Relaxed structures from a DFT study of these cases:
- atomic C on the Al-terminated θ-CuAl2(001) surface; 1.4 C atoms/nm²
- subsurface interstitial C under the Al-terminated θ-CuAl2(001) surface; 1.4 C atoms/nm²
- inward diffusion of C at the Al-terminated θ-CuAl2(001) surface; 1.4 C atoms/nm²
- outward diffusion of C at the Al-terminated θ-CuAl2(001) surface; 1.4 C atoms/nm²
- the transition state for diffusion of C into the Al-terminated θ-CuAl2(001) surface; 1.4 C atoms/nm²

They can include metastable forms, forms that only their symmetry keeps from distorting, and reference structures, such as a clean host or a free molecule. Many lattices were held, and may come from another functional. Learned potentials proposed many of the starting structures, and made any amorphous part.

A slab (48 Al, 1 C and 20 Cu atoms), relaxed in rev-vdW-DF2 with the first 24 atoms held:
69
Lattice="8.5418 0 0 0 8.5418 0 0 0 25.7" pbc="T T F"
Al 2.135 0.783 5.5
Al 5.054 2.135 5.5
Al 7.758 2.135 5.5
Al 2.135 3.488 5.5
Al 6.406 5.054 5.5
Al 0.783 6.406 5.5
Al 3.488 6.406 5.5
Al 6.406 7.758 5.5
Cu 0 0 6.717
Cu 4.271 0 6.717
Cu 0 4.271 6.717
Cu 4.271 4.271 6.717
Al 6.406 0.783 7.934
Al 0.783 2.135 7.934
Al 3.488 2.135 7.934
Al 6.406 3.488 7.934
Al 2.135 5.054 7.934
Al 5.054 6.406 7.934
Al 7.758 6.406 7.934
Al 2.135 7.758 7.934
Cu 0 0 9.15
Cu 4.271 0 9.15
Cu 0 4.271 9.15
Cu 4.271 4.271 9.15
Al 7.728 2.134 10.336
Al 6.389 5.058 10.343
Al 2.144 0.771 10.381
Al 5.004 2.128 10.38
Al 2.132 3.491 10.355
Al 0.778 6.421 10.358
Al 3.491 6.42 10.382
Al 6.391 7.775 10.366
Cu 8.519 4.265 11.536
Cu 8.532 0.034 11.556
Cu 4.241 4.307 11.577
Cu 4.256 8.501 11.632
Al 6.349 0.826 12.735
Al 3.435 2.076 12.732
Al 6.327 3.511 12.723
Al 2.077 5.092 12.725
Al 7.712 6.452 12.664
Al 0.725 2.158 12.752
Al 2.065 7.811 12.827
Al 5.045 6.408 12.888
Cu 8.421 4.356 13.922
Cu 8.425 0.061 14
Cu 4.08 4.121 13.983
Cu 4.139 0.028 14.15
Al 7.657 2.227 15.12
Al 6.219 5.003 15.091
Al 3.137 6.244 15.13
C 5.08 6.733 15.083
Al 1.93 3.497 15.159
Al 0.503 6.515 15.207
Al 1.97 0.793 15.282
Al 4.919 2.177 15.279
Al 6.373 8.218 15.314
Cu 8.342 4.401 16.367
Cu 8.396 0.051 16.641
Cu 4.08 4.209 16.565
Cu 4.115 0.257 16.827
Al 4.963 6.502 17.26
Al 1.925 4.983 17.529
Al 2.013 7.622 17.481
Al 6.305 1.224 17.582
Al 0.348 2.316 17.608
Al 2.972 2.265 17.582
Al 6.289 3.947 17.669
Al 7.827 6.421 17.761

A slab (48 Al, 1 C and 20 Cu atoms), relaxed in rev-vdW-DF2 with the first 24 atoms held:
69
Lattice="8.5418 0 0 0 8.5418 0 0 0 25.7" pbc="T T F"
Al 2.135 0.783 5.5
Al 5.054 2.135 5.5
Al 7.758 2.135 5.5
Al 2.135 3.488 5.5
Al 6.406 5.054 5.5
Al 0.783 6.406 5.5
Al 3.488 6.406 5.5
Al 6.406 7.758 5.5
Cu 0 0 6.717
Cu 4.271 0 6.717
Cu 0 4.271 6.717
Cu 4.271 4.271 6.717
Al 6.406 0.783 7.934
Al 0.783 2.135 7.934
Al 3.488 2.135 7.934
Al 6.406 3.488 7.934
Al 2.135 5.054 7.934
Al 5.054 6.406 7.934
Al 7.758 6.406 7.934
Al 2.135 7.758 7.934
Cu 0 0 9.15
Cu 4.271 0 9.15
Cu 0 4.271 9.15
Cu 4.271 4.271 9.15
Al 6.406 5.077 10.339
Al 0.781 6.406 10.332
Al 3.486 6.406 10.328
Al 6.406 7.776 10.335
Al 2.134 0.769 10.384
Al 5.045 2.115 10.369
Al 7.766 2.116 10.367
Al 2.134 3.49 10.37
Cu 4.296 4.245 11.561
Cu 8.514 4.246 11.562
Cu 0.021 8.535 11.586
Cu 4.246 8.534 11.585
Al 6.406 3.338 12.742
Al 4.879 6.384 12.714
Al 7.931 6.383 12.72
Al 0.774 2.108 12.764
Al 3.497 2.107 12.763
Al 2.134 4.998 12.767
Al 2.134 7.723 12.806
Al 6.405 0.441 12.876
C 6.402 6.929 13.873
Cu 4.28 4.225 13.974
Cu 8.527 4.224 13.976
Cu 0.1 0.017 14.096
Cu 4.169 0.016 14.096
Al 6.404 5.192 15.072
Al 5.062 2.137 15.191
Al 7.748 2.134 15.194
Al 2.132 3.495 15.166
Al 0.807 6.395 15.245
Al 3.456 6.397 15.242
Al 2.134 0.794 15.343
Al 6.401 7.888 15.603
Cu 4.301 4.322 16.423
Cu 8.505 4.321 16.427
Cu 4.269 0.044 16.652
Cu 8.535 0.043 16.652
Al 0.816 2.24 17.48
Al 3.443 2.242 17.476
Al 2.133 4.986 17.493
Al 2.131 7.611 17.539
Al 6.402 1.218 17.555
Al 6.402 3.876 17.632
Al 5.042 6.393 17.583
Al 7.757 6.393 17.581
